Relaxed surfaces of Sr2GaZn2LiN4 (P21)

Miller indices refer to the conventional cell with roughly a = 6.1 Å, b = 7.1 Å, c = 6.1 Å, beta = 90.2°. A slab's termination, or an adsorbate's site, needn't be the most stable one. Unless it was free, the lattice is the bulk crystal's, which may come from another functional.

A (102) slab with H added as an adsorbate (6 Ga, 1 H, 6 Li, 24 N, 12 Sr and 12 Zn atoms), relaxed in r2SCAN with the first 36 atoms held:
61
Lattice="7.0376 0 0 0 13.6972 0 0 0 22.5712" pbc="T T F"
Li 0.846 0.214 6.537
Zn 2.723 7.168 6.825
Zn 4.459 0.115 6.877
Ga 6.132 7.079 6.924
Sr 6.135 3.969 7.082
N 0.807 6.142 7.091
Sr 4.405 10.762 7.08
Sr 0.902 10.978 7.131
Sr 2.604 4.187 7.172
N 4.46 6.093 7.154
N 2.635 13.049 7.172
N 6.163 12.899 7.263
N 4.291 2.094 7.503
N 0.917 2.194 7.523
N 6.183 8.879 7.524
N 2.635 9.007 7.543
Ga 2.518 1.183 8.069
Zn 6.353 1.147 8.168
Li 4.338 8.027 8.327
Zn 0.968 8.076 8.261
Li 0.81 5.711 9.229
Zn 2.703 12.526 9.188
Zn 4.471 5.652 9.27
Ga 6.12 12.522 9.258
N 0.81 11.583 9.708
N 4.458 11.534 9.755
N 2.662 4.839 9.866
Sr 4.418 2.619 9.995
N 6.124 4.69 9.97
Sr 6.158 9.513 10.027
Sr 2.639 9.669 10.044
N 2.605 0.796 10.101
Sr 0.899 2.867 10.076
N 6.181 0.646 10.205
N 0.939 7.649 10.316
N 4.329 7.6 10.363
Ga 2.6 6.682 10.795
Zn 0.958 13.529 10.781
Li 4.321 13.458 10.798
Zn 6.223 6.689 10.868
Li 0.798 11.228 11.707
Zn 4.501 11.148 11.805
Zn 2.856 4.368 11.915
Ga 5.969 4.325 11.977
N 0.739 3.349 12.535
N 6.149 10.18 12.53
N 2.691 10.304 12.549
N 4.426 3.275 12.551
N 2.663 6.269 12.801
Sr 6.093 1.182 12.854
N 6.091 6.091 12.9
N 0.94 13.065 12.91
Sr 2.679 1.405 12.955
Sr 4.436 8.213 12.955
N 4.319 13.016 12.964
Zn 0.892 5.744 13.13
Sr 0.929 8.696 13.15
Ga 2.608 12.08 13.19
Zn 6.257 11.967 13.338
H 0.695 3.419 13.564
Li 4.341 5.229 13.635

A (102) slab with H added as an adsorbate (6 Ga, 1 H, 6 Li, 24 N, 12 Sr and 12 Zn atoms), relaxed in r2SCAN with the first 36 atoms held:
61
Lattice="7.0376 0 0 0 13.6972 0 0 0 22.5712" pbc="T T F"
Li 0.846 0.214 6.537
Zn 2.723 7.168 6.825
Zn 4.459 0.115 6.877
Ga 6.132 7.079 6.924
Sr 6.135 3.969 7.082
N 0.807 6.142 7.091
Sr 4.405 10.762 7.08
Sr 0.902 10.978 7.131
Sr 2.604 4.187 7.172
N 4.46 6.093 7.154
N 2.635 13.049 7.172
N 6.163 12.899 7.263
N 4.291 2.094 7.503
N 0.917 2.194 7.523
N 6.183 8.879 7.524
N 2.635 9.007 7.543
Ga 2.518 1.183 8.069
Zn 6.353 1.147 8.168
Li 4.338 8.027 8.327
Zn 0.968 8.076 8.261
Li 0.81 5.711 9.229
Zn 2.703 12.526 9.188
Zn 4.471 5.652 9.27
Ga 6.12 12.522 9.258
N 0.81 11.583 9.708
N 4.458 11.534 9.755
N 2.662 4.839 9.866
Sr 4.418 2.619 9.995
N 6.124 4.69 9.97
Sr 6.158 9.513 10.027
Sr 2.639 9.669 10.044
N 2.605 0.796 10.101
Sr 0.899 2.867 10.076
N 6.181 0.646 10.205
N 0.939 7.649 10.316
N 4.329 7.6 10.363
Ga 2.582 6.7 10.803
Zn 0.95 13.529 10.802
Li 4.317 13.478 10.83
Zn 6.222 6.662 10.862
Zn 3.147 4.445 11.733
Li 0.806 11.175 11.731
Zn 4.488 11.147 11.803
Ga 6.048 4.278 12.051
N 6.14 10.149 12.529
N 4.439 3.281 12.566
N 2.653 10.283 12.55
N 0.627 3.289 12.659
N 2.618 6.261 12.809
Sr 6.083 1.223 12.932
N 5.925 6.133 12.872
N 0.925 13.062 12.918
Sr 2.587 1.5 13.001
Sr 4.376 8.299 12.987
Sr 0.909 8.473 13.029
N 4.304 13.007 12.975
Ga 2.594 12.081 13.174
Zn 1.359 4.91 13.291
Zn 6.25 11.962 13.302
H 6.633 6.132 13.619
Li 4.266 5.24 13.677

A (102) slab (6 Ga, 6 Li, 24 N, 12 Sr and 12 Zn atoms), relaxed in r2SCAN with the first 36 atoms held:
60
Lattice="7.0376 0 0 0 13.6972 0 0 0 22.5712" pbc="T T F"
Li 0.846 0.214 6.537
Zn 2.723 7.168 6.825
Zn 4.459 0.115 6.877
Ga 6.132 7.079 6.924
Sr 6.135 3.969 7.082
N 0.807 6.142 7.091
Sr 4.405 10.762 7.08
Sr 0.902 10.978 7.131
Sr 2.604 4.187 7.172
N 4.46 6.093 7.154
N 2.635 13.049 7.172
N 6.163 12.899 7.263
N 4.291 2.094 7.503
N 0.917 2.194 7.523
N 6.183 8.879 7.524
N 2.635 9.007 7.543
Ga 2.518 1.183 8.069
Zn 6.353 1.147 8.168
Li 4.338 8.027 8.327
Zn 0.968 8.076 8.261
Li 0.81 5.711 9.229
Zn 2.703 12.526 9.188
Zn 4.471 5.652 9.27
Ga 6.12 12.522 9.258
N 0.81 11.583 9.708
N 4.458 11.534 9.755
N 2.662 4.839 9.866
Sr 4.418 2.619 9.995
N 6.124 4.69 9.97
Sr 6.158 9.513 10.027
Sr 2.639 9.669 10.044
N 2.605 0.796 10.101
Sr 0.899 2.867 10.076
N 6.181 0.646 10.205
N 0.939 7.649 10.316
N 4.329 7.6 10.363
Ga 2.601 6.66 10.813
Zn 0.953 13.531 10.801
Li 4.328 13.472 10.841
Zn 6.222 6.655 10.882
Li 0.818 11.157 11.743
Zn 4.484 11.105 11.81
Zn 2.833 4.336 11.903
Ga 6.037 4.303 12.003
N 4.436 3.29 12.549
N 6.153 10.174 12.526
N 2.664 10.302 12.548
N 0.774 3.392 12.567
N 2.645 6.281 12.808
Sr 6.122 1.295 12.898
N 6.154 6.132 12.899
Sr 4.423 8.2 12.939
N 0.94 13.086 12.918
Sr 2.615 1.515 12.99
Sr 0.888 8.42 12.991
N 4.325 13.036 12.981
Zn 0.94 5.37 13.195
Zn 6.24 12.012 13.246
Ga 2.611 12.101 13.151
Li 4.362 5.266 13.537
